Relaxed structures: InAs0.625P0.375/In0.875Ga0.125As0.3125P0.6875 on InP(001)

Each layer is strained to the substrate's lattice, and an alloy is one quasirandom cell.

A superlattice of the two layers (As26Ga2In46P22), relaxed in r2SCAN:
96
Lattice="8.3226 0 0 0 8.3226 0 0 0 36.1289" pbc="T T T"
In 4.17 0.004 0.8
In 4.183 4.159 0.788
In 8.302 4.21 0.766
In 8.313 8.271 0.778
As 2.077 4.176 2.313
As 2.076 8.307 2.347
As 6.247 4.178 2.355
As 6.245 8.304 2.367
In 2.069 2.094 3.874
In 6.252 2.087 3.893
In 2.119 6.226 3.922
In 6.203 6.233 3.945
As 4.155 2.102 5.435
P 4.155 6.217 5.437
As 0.005 2.106 5.458
As 0.006 6.218 5.454
In 4.158 8.275 6.909
In 0.002 -0.001 6.974
In 4.159 4.205 6.993
In 0.001 4.165 7.058
P 2.1 4.177 8.494
P 6.222 4.177 8.492
As 2.101 8.308 8.498
As 6.22 8.308 8.496
In 2.128 2.125 9.982
In 6.194 2.125 9.983
In 2.085 6.199 10.028
In 6.237 6.198 10.029
As 0.002 2.094 11.494
P 4.159 2.098 11.497
P 0.002 6.223 11.486
P 4.159 6.225 11.494
In 4.159 8.321 12.937
In 0.008 4.208 13.021
In 4.153 4.163 12.975
In 0.002 8.27 12.986
As 6.227 4.179 14.54
As 2.098 8.303 14.533
As 6.225 8.304 14.522
As 2.096 4.18 14.571
In 2.082 2.067 16.088
In 6.24 2.077 16.061
In 6.193 6.244 16.116
In 2.132 6.255 16.147
As 4.174 2.08 17.638
As 8.31 2.071 17.632
P 4.177 6.242 17.647
As 8.309 6.253 17.638
In 4.21 8.281 19.15
In 8.274 0.003 19.212
In 4.176 4.203 19.158
In 8.307 4.16 19.182
P 2.085 4.177 20.602
P 6.236 4.164 20.655
As 2.106 8.313 20.682
P 6.217 8.32 20.709
In 2.112 2.161 22.124
In 6.204 2.103 22.155
In 2.063 6.168 22.162
In 6.259 6.219 22.152
P 0.003 6.22 23.619
As 0.019 2.091 23.65
As 4.158 6.127 23.709
As 4.133 2.204 23.764
In 0.074 8.258 25.114
In 4.094 8.302 25.149
In 0.016 4.214 25.159
Ga 4.141 4.196 25.211
P 6.147 4.174 26.49
As 6.254 0.001 26.581
P 2.17 4.266 26.585
P 2.077 8.212 26.681
In 2.099 2.103 27.992
In 6.223 2.158 28.021
Ga 2.105 6.214 27.996
In 6.221 6.178 28.03
P 0.11 6.196 29.334
P 0.006 2.12 29.428
P 4.053 6.219 29.387
P 4.155 2.101 29.483
In 8.313 8.295 30.789
In 0.036 4.185 30.897
In 4.127 4.19 30.928
In 4.176 8.291 30.86
P 6.255 4.191 32.333
P 6.267 8.289 32.303
P 2.068 4.174 32.41
As 2.059 8.313 32.369
In 6.255 2.071 33.753
In 6.288 6.248 33.83
In 2.068 2.112 33.871
In 2.035 6.214 33.907
As 4.195 2.079 35.357
As 8.288 2.078 35.392
As 4.183 6.244 35.372
P 8.3 6.242 35.382
